Relaxed structures from a DFT study of Si3Ge (P-4m2) with C on 6.25% of the Ge sites (7.5×10²⁰ cm⁻³); ordered alloy, periodic array of neutral dopants, at the undoped r2SCAN lattice

They can include metastable forms, forms that only their symmetry keeps from distorting, and reference structures, such as a clean host or a free molecule. Many lattices were held, and may come from another functional.

A doped cell (1 C, 15 Ge and 48 Si atoms), relaxed in r2SCAN on the undoped crystal's lattice:
64
Lattice="0 0 -10.9852 7.7711 7.7711 5.4926 7.7711 -7.7711 -5.4926" pbc="T T T"
Si 7.771 -6.13 -15.295
Si 5.861 -3.931 -12.437
Si 9.681 -3.931 -12.437
Ge 7.771 -3.896 -10.992
C 0.001 -0.001 -10.984
Si 7.771 -5.823 -9.566
Si 3.901 -1.952 -9.598
Si 11.642 -1.952 -9.598
Si 7.771 -1.947 -9.586
Si 3.901 1.948 -9.597
Si 7.771 1.942 -9.587
Si 11.641 1.947 -9.597
Si 1.904 -1.888 -8.329
Si 13.639 -1.888 -8.329
Si 1.904 1.884 -8.329
Si 13.638 1.884 -8.329
Si 5.83 -1.942 -8.237
Si 9.712 -1.943 -8.237
Si 5.831 1.938 -8.237
Si 9.711 1.938 -8.237
Si 5.885 -5.869 -8.145
Si 9.657 -5.869 -8.145
Si 5.821 -3.872 -6.876
Si 9.721 -3.872 -6.876
Si 1.95 -0.002 -6.908
Si 5.827 -0.002 -6.886
Si 9.716 -0.002 -6.886
Si 13.592 -0.002 -6.908
Si 5.822 3.868 -6.878
Si 9.72 3.868 -6.878
Ge 7.771 -3.978 -5.487
Ge 3.877 -0.002 -5.48
Ge 7.772 -0.002 -5.485
Ge 11.665 -0.002 -5.48
Ge 3.845 3.842 -5.492
Ge 11.697 3.842 -5.492
Ge 7.771 3.973 -5.488
Si 7.771 6.126 -4.311
Si 7.771 -1.986 -4.085
Si 7.771 1.982 -4.085
Si 3.843 -1.912 -4.036
Si 11.699 -1.912 -4.036
Si 3.843 1.909 -4.037
Si 11.699 1.909 -4.037
Si 5.822 -1.951 -2.744
Si 9.719 -1.951 -2.744
Si 5.822 1.947 -2.744
Si 9.72 1.947 -2.744
Si 5.861 3.927 -1.452
Si 9.681 3.927 -1.451
Si 5.787 -0.002 -1.404
Si 9.755 -0.002 -1.403
Si 1.643 -0.001 -1.179
Si 13.9 -0.001 -1.179
Ge 3.796 -0.002 -0.001
Ge 7.771 -0.002 -0.002
Ge 11.747 -0.002 -0.002
Ge 3.927 3.926 0.003
Ge 7.771 3.892 -0.007
Ge 11.615 3.925 0.003
Ge 7.771 7.769 0.002
Si 7.771 5.82 1.419
Si 5.885 5.866 2.841
Si 9.657 5.866 2.841
